Relaxed surfaces of Ho3Er2Se6 (C2/m)

Miller indices refer to the conventional cell with roughly a = 7.0 Å, b = 12.1 Å, c = 7.0 Å, beta = 109.5°. A slab's termination, or an adsorbate's site, needn't be the most stable one. Unless it was free, the lattice is the bulk crystal's, which may come from another functional.

A (10-1) slab with H added as an adsorbate (6 Er, 1 H, 9 Ho and 18 Se atoms), relaxed in RPBE with the first 22 atoms held:
34
Lattice="8.1369 0 0 0 12.1767 0 0 0 21.1956" pbc="T T F"
Se 0.03 0 5.973
Se 4.021 0 6.26
Se 4.11 3.996 6.37
Se 8.083 4.013 6.387
Se 4.11 8.18 6.37
Se 8.083 8.164 6.387
Er 2.021 2.048 6.61
Er 2.021 10.128 6.61
Ho 6.103 1.98 6.678
Ho 6.083 6.088 6.719
Ho 6.103 10.197 6.678
Se 2.024 6.088 9.173
Ho 4.062 0 9.348
Se 1.965 1.969 9.305
Ho 4.062 4.045 9.348
Er 8.13 4.067 9.348
Ho 4.062 8.131 9.348
Er 8.13 8.11 9.348
Se 1.965 10.207 9.305
Se 6.158 1.969 9.391
Se 6.158 10.207 9.391
Se 6.1 6.088 9.522
Ho 2.012 2.007 12.013
Ho 2.036 6.058 11.978
Ho 2.016 10.205 12.035
Er 6.113 2.051 12.095
Se 0.024 4.034 12.305
Se 4.029 4.002 12.308
Se 0.079 8.138 12.268
Se 3.969 8.159 12.256
Se 4.091 0.024 12.387
Er 6.119 10.101 12.477
Se 8.135 0.046 12.644
H 5.943 10.033 14.433

A (10-1) slab with H added as an adsorbate (6 Er, 1 H, 9 Ho and 18 Se atoms), relaxed in RPBE with the first 22 atoms held:
34
Lattice="8.1369 0 0 0 12.1767 0 0 0 21.1956" pbc="T T F"
Se 0.03 0 5.973
Se 4.021 0 6.26
Se 4.11 3.996 6.37
Se 8.083 4.013 6.387
Se 4.11 8.18 6.37
Se 8.083 8.164 6.387
Er 2.021 2.048 6.61
Er 2.021 10.128 6.61
Ho 6.103 1.98 6.678
Ho 6.083 6.088 6.719
Ho 6.103 10.197 6.678
Se 2.024 6.088 9.173
Ho 4.062 0 9.348
Se 1.965 1.969 9.305
Ho 4.062 4.045 9.348
Er 8.13 4.067 9.348
Ho 4.062 8.131 9.348
Er 8.13 8.11 9.348
Se 1.965 10.207 9.305
Se 6.158 1.969 9.391
Se 6.158 10.207 9.391
Se 6.1 6.088 9.522
Ho 2.01 1.963 12.028
Ho 2.01 10.212 12.028
Er 6.1 2.017 12.093
Er 6.101 10.159 12.093
Se 4.028 3.947 12.278
Se 0.013 3.97 12.271
Se 0.013 8.206 12.269
Se 4.029 8.229 12.277
Se 4.09 0 12.437
Ho 2.023 6.088 12.376
Se 8.092 0 12.717
H 2.046 6.097 14.359

A (10-1) slab with OH added as an adsorbate (6 Er, 1 H, 9 Ho, 1 O and 18 Se atoms), relaxed in RPBE with the first 22 atoms held:
35
Lattice="8.1369 0 0 0 12.1767 0 0 0 21.1956" pbc="T T F"
Se 0.03 0 5.973
Se 4.021 0 6.26
Se 4.11 3.996 6.37
Se 8.083 4.013 6.387
Se 4.11 8.18 6.37
Se 8.083 8.164 6.387
Er 2.021 2.048 6.61
Er 2.021 10.128 6.61
Ho 6.103 1.98 6.678
Ho 6.083 6.088 6.719
Ho 6.103 10.197 6.678
Se 2.024 6.088 9.173
Ho 4.062 0 9.348
Se 1.965 1.969 9.305
Ho 4.062 4.045 9.348
Er 8.13 4.067 9.348
Ho 4.062 8.131 9.348
Er 8.13 8.11 9.348
Se 1.965 10.207 9.305
Se 6.158 1.969 9.391
Se 6.158 10.207 9.391
Se 6.1 6.088 9.522
Ho 2.014 1.962 12.019
Ho 2.042 6.136 11.974
Ho 2.016 10.165 12.008
Er 6.119 10.125 12.089
Se 0.089 4.04 12.255
Se 3.959 4.016 12.255
Se 0.026 8.142 12.314
Se 4.037 8.177 12.32
Se 4.106 12.161 12.378
Er 6.126 2.102 12.679
Se 0.012 12.12 12.674
O 6.033 2.232 14.653
H 6.021 2.35 15.606

A (10-1) slab with OH added as an adsorbate (6 Er, 1 H, 9 Ho, 1 O and 18 Se atoms), relaxed in RPBE with the first 22 atoms held:
35
Lattice="8.1369 0 0 0 12.1767 0 0 0 21.1956" pbc="T T F"
Se 0.03 0 5.973
Se 4.021 0 6.26
Se 4.11 3.996 6.37
Se 8.083 4.013 6.387
Se 4.11 8.18 6.37
Se 8.083 8.164 6.387
Er 2.021 2.048 6.61
Er 2.021 10.128 6.61
Ho 6.103 1.98 6.678
Ho 6.083 6.088 6.719
Ho 6.103 10.197 6.678
Se 2.024 6.088 9.173
Ho 4.062 0 9.348
Se 1.965 1.969 9.305
Ho 4.062 4.045 9.348
Er 8.13 4.067 9.348
Ho 4.062 8.131 9.348
Er 8.13 8.11 9.348
Se 1.965 10.207 9.305
Se 6.158 1.969 9.391
Se 6.158 10.207 9.391
Se 6.1 6.088 9.522
Ho 2.013 1.949 12.019
Ho 2.012 10.228 12.019
Er 6.099 2.001 12.09
Er 6.099 10.176 12.089
Se 4.03 3.937 12.274
Se 0.013 3.958 12.263
Se 0.013 8.219 12.262
Se 4.03 8.24 12.273
Se 4.09 0 12.449
Ho 2.024 6.088 12.535
Se 8.092 0 12.742
O 2.03 6.092 14.529
H 2.026 6.114 15.49

A (10-1) slab (6 Er, 9 Ho and 18 Se atoms), relaxed in RPBE with the first 22 atoms held:
33
Lattice="8.1369 0 0 0 12.1767 0 0 0 21.1956" pbc="T T F"
Se 0.03 0 5.973
Se 4.021 0 6.26
Se 4.11 3.996 6.37
Se 8.083 4.013 6.387
Se 4.11 8.18 6.37
Se 8.083 8.164 6.387
Er 2.021 2.048 6.61
Er 2.021 10.128 6.61
Ho 6.103 1.98 6.678
Ho 6.083 6.088 6.719
Ho 6.103 10.197 6.678
Se 2.024 6.088 9.173
Ho 4.062 0 9.348
Se 1.965 1.969 9.305
Ho 4.062 4.045 9.348
Er 8.13 4.067 9.348
Ho 4.062 8.131 9.348
Er 8.13 8.11 9.348
Se 1.965 10.207 9.305
Se 6.158 1.969 9.391
Se 6.158 10.207 9.391
Se 6.1 6.088 9.522
Ho 2.02 1.98 12.018
Ho 2.046 6.089 11.975
Ho 2.022 10.201 12.019
Er 6.105 2.046 12.087
Er 6.109 10.134 12.086
Se 0.044 4.015 12.305
Se 4.016 3.997 12.324
Se 0.046 8.163 12.306
Se 4.017 8.183 12.322
Se 4.105 0.001 12.434
Se 8.097 0.002 12.719

A (131) slab with H added as an adsorbate (6 Er, 1 H, 9 Ho and 18 Se atoms), relaxed in RPBE with the first 22 atoms held:
34
Lattice="9.0857 0 0 3.6368 10.9211 0 0 0 21.1357" pbc="T T F"
Se 6.365 0.915 5.966
Se 0.919 2.736 6.28
Se 4.567 4.507 6.346
Se 8.258 6.324 6.343
Se 6.32 10.064 6.29
Se 11.722 8.234 6.365
Ho 3.647 1.817 6.647
Er 7.275 3.655 6.617
Ho 9.002 9.086 6.619
Er 3.633 10.907 6.591
Ho 1.87 5.465 6.718
Se 5.423 7.274 9.123
Se 8.992 0.043 9.282
Ho 0.941 2.75 9.32
Se 7.261 3.562 9.311
Er 4.574 4.544 9.317
Ho 8.173 6.375 9.318
Er 11.772 8.206 9.319
Se 9.085 9.188 9.325
Ho 6.319 10 9.316
Se 3.717 1.786 9.353
Se 1.838 5.476 9.513
Ho 5.401 7.263 11.93
Ho 9.047 0.036 11.997
Ho 7.341 3.644 12.021
Er 3.633 1.856 12.051
Se 8.08 6.385 12.236
Se 0.947 2.693 12.33
Se 4.616 4.523 12.254
Se 2.749 8.253 12.261
Se 6.313 10.026 12.312
Er 9.095 9.087 12.382
Se 6.356 0.971 12.608
H 8.939 8.999 14.341

A (131) slab with H added as an adsorbate (6 Er, 1 H, 9 Ho and 18 Se atoms), relaxed in RPBE with the first 22 atoms held:
34
Lattice="9.0857 0 0 3.6368 10.9211 0 0 0 21.1357" pbc="T T F"
Se 6.365 0.915 5.966
Se 0.919 2.736 6.28
Se 4.567 4.507 6.346
Se 8.258 6.324 6.343
Se 6.32 10.064 6.29
Se 11.722 8.234 6.365
Ho 3.647 1.817 6.647
Er 7.275 3.655 6.617
Ho 9.002 9.086 6.619
Er 3.633 10.907 6.591
Ho 1.87 5.465 6.718
Se 5.423 7.274 9.123
Se 8.992 0.043 9.282
Ho 0.941 2.75 9.32
Se 7.261 3.562 9.311
Er 4.574 4.544 9.317
Ho 8.173 6.375 9.318
Er 11.772 8.206 9.319
Se 9.085 9.188 9.325
Ho 6.319 10 9.316
Se 3.717 1.786 9.353
Se 1.838 5.476 9.513
Ho 5.374 7.269 11.929
Ho 9.05 0.003 11.996
Er 3.655 1.843 12.049
Er 9.068 9.106 12.024
Se 4.588 4.524 12.22
Se 8.077 6.466 12.242
Se 0.968 2.649 12.301
Se 11.776 8.231 12.275
Se 6.33 10.01 12.341
Ho 7.339 3.658 12.441
Se 6.33 0.852 12.643
H 7.321 3.806 14.415

A (131) slab with OH added as an adsorbate (6 Er, 1 H, 9 Ho, 1 O and 18 Se atoms), relaxed in RPBE with the first 22 atoms held:
35
Lattice="9.0857 0 0 3.6368 10.9211 0 0 0 21.1357" pbc="T T F"
Se 6.365 0.915 5.966
Se 0.919 2.736 6.28
Se 4.567 4.507 6.346
Se 8.258 6.324 6.343
Se 6.32 10.064 6.29
Se 11.722 8.234 6.365
Ho 3.647 1.817 6.647
Er 7.275 3.655 6.617
Ho 9.002 9.086 6.619
Er 3.633 10.907 6.591
Ho 1.87 5.465 6.718
Se 5.423 7.274 9.123
Se 8.992 0.043 9.282
Ho 0.941 2.75 9.32
Se 7.261 3.562 9.311
Er 4.574 4.544 9.317
Ho 8.173 6.375 9.318
Er 11.772 8.206 9.319
Se 9.085 9.188 9.325
Ho 6.319 10 9.316
Se 3.717 1.786 9.353
Se 1.838 5.476 9.513
Ho 5.405 7.257 11.92
Ho 9.054 0.048 11.986
Er 3.638 1.857 12.041
Ho 7.345 3.639 12.015
Se 8.082 6.385 12.235
Se 0.954 2.7 12.342
Se 4.619 4.525 12.26
Se 2.758 8.262 12.254
Se 6.327 10.021 12.305
Se 6.367 0.985 12.636
Er 9.113 9.076 12.602
O 9.042 8.962 14.58
H 9.044 8.886 15.538

A (131) slab with OH added as an adsorbate (6 Er, 1 H, 9 Ho, 1 O and 18 Se atoms), relaxed in RPBE with the first 22 atoms held:
35
Lattice="9.0857 0 0 3.6368 10.9211 0 0 0 21.1357" pbc="T T F"
Se 6.365 0.915 5.966
Se 0.919 2.736 6.28
Se 4.567 4.507 6.346
Se 8.258 6.324 6.343
Se 6.32 10.064 6.29
Se 11.722 8.234 6.365
Ho 3.647 1.817 6.647
Er 7.275 3.655 6.617
Ho 9.002 9.086 6.619
Er 3.633 10.907 6.591
Ho 1.87 5.465 6.718
Se 5.423 7.274 9.123
Se 8.992 0.043 9.282
Ho 0.941 2.75 9.32
Se 7.261 3.562 9.311
Er 4.574 4.544 9.317
Ho 8.173 6.375 9.318
Er 11.772 8.206 9.319
Se 9.085 9.188 9.325
Ho 6.319 10 9.316
Se 3.717 1.786 9.353
Se 1.838 5.476 9.513
Ho 5.369 7.275 11.92
Er 3.654 1.827 12.043
Er 9.066 9.112 12.021
Ho 12.685 10.912 11.989
Se 4.596 4.514 12.224
Se 8.072 6.47 12.242
Se 0.962 2.644 12.293
Se 11.771 8.222 12.285
Se 6.327 10.005 12.349
Se 6.324 0.84 12.678
Ho 7.345 3.669 12.668
O 7.365 3.782 14.659
H 7.3 3.925 15.608

A (131) slab (6 Er, 9 Ho and 18 Se atoms), relaxed in RPBE with the first 22 atoms held:
33
Lattice="9.0857 0 0 3.6368 10.9211 0 0 0 21.1357" pbc="T T F"
Se 6.365 0.915 5.966
Se 0.919 2.736 6.28
Se 4.567 4.507 6.346
Se 8.258 6.324 6.343
Se 6.32 10.064 6.29
Se 11.722 8.234 6.365
Ho 3.647 1.817 6.647
Er 7.275 3.655 6.617
Ho 9.002 9.086 6.619
Er 3.633 10.907 6.591
Ho 1.87 5.465 6.718
Se 5.423 7.274 9.123
Se 8.992 0.043 9.282
Ho 0.941 2.75 9.32
Se 7.261 3.562 9.311
Er 4.574 4.544 9.317
Ho 8.173 6.375 9.318
Er 11.772 8.206 9.319
Se 9.085 9.188 9.325
Ho 6.319 10 9.316
Se 3.717 1.786 9.353
Se 1.838 5.476 9.513
Ho 5.384 7.278 11.918
Ho 9.06 0.008 11.989
Er 3.631 1.848 12.043
Ho 7.338 3.661 12.016
Er 9.068 9.097 12.018
Se 0.936 2.68 12.337
Se 4.617 4.518 12.271
Se 8.084 6.426 12.296
Se 11.78 8.238 12.291
Se 6.342 10.013 12.364
Se 6.345 0.917 12.662

A (10-1) slab with N added as an adsorbate (6 Er, 9 Ho, 1 N and 18 Se atoms), relaxed in RPBE with the first 22 atoms held:
34
Lattice="8.1369 0 0 0 12.1767 0 0 0 21.1956" pbc="T T F"
Se 0.03 0 5.973
Se 4.021 0 6.26
Se 4.11 3.996 6.37
Se 8.083 4.013 6.387
Se 4.11 8.18 6.37
Se 8.083 8.164 6.387
Er 2.021 2.048 6.61
Er 2.021 10.128 6.61
Ho 6.103 1.98 6.678
Ho 6.083 6.088 6.719
Ho 6.103 10.197 6.678
Se 2.024 6.088 9.173
Ho 4.062 0 9.348
Se 1.965 1.969 9.305
Ho 4.062 4.045 9.348
Er 8.13 4.067 9.348
Ho 4.062 8.131 9.348
Er 8.13 8.11 9.348
Se 1.965 10.207 9.305
Se 6.158 1.969 9.391
Se 6.158 10.207 9.391
Se 6.1 6.088 9.522
Ho 1.974 6.069 12.006
Se 4.071 4.2 12.119
Er 6.136 10.122 12.13
Ho 1.896 10.216 12.052
Se 4.074 12.107 12.195
Se 8.133 8.113 12.305
Se 3.952 8.245 12.293
Se 0.167 3.96 12.363
Se 8.055 12.015 13.099
Er 5.772 2.127 13.222
Ho 2.461 2.098 13.291
N 4.155 2.123 14.422

A (10-1) slab with N added as an adsorbate (6 Er, 9 Ho, 1 N and 18 Se atoms), relaxed in RPBE with the first 22 atoms held:
34
Lattice="8.1369 0 0 0 12.1767 0 0 0 21.1956" pbc="T T F"
Se 0.03 0 5.973
Se 4.021 0 6.26
Se 4.11 3.996 6.37
Se 8.083 4.013 6.387
Se 4.11 8.18 6.37
Se 8.083 8.164 6.387
Er 2.021 2.048 6.61
Er 2.021 10.128 6.61
Ho 6.103 1.98 6.678
Ho 6.083 6.088 6.719
Ho 6.103 10.197 6.678
Se 2.024 6.088 9.173
Ho 4.062 0 9.348
Se 1.965 1.969 9.305
Ho 4.062 4.045 9.348
Er 8.13 4.067 9.348
Ho 4.062 8.131 9.348
Er 8.13 8.11 9.348
Se 1.965 10.207 9.305
Se 6.158 1.969 9.391
Se 6.158 10.207 9.391
Se 6.1 6.088 9.522
Ho 1.971 1.888 12.042
Er 6.084 2.036 12.147
Se 4.182 8.241 12.139
Se 8.052 8.201 12.129
Er 6.151 10.231 12.097
Se 3.971 3.893 12.324
Se 0.032 3.952 12.293
Se 4.051 12.131 12.421
Ho 2.039 6.268 12.803
Se 8.004 0.052 12.996
Ho 2.016 9.45 13.54
N 2.045 7.613 14.334
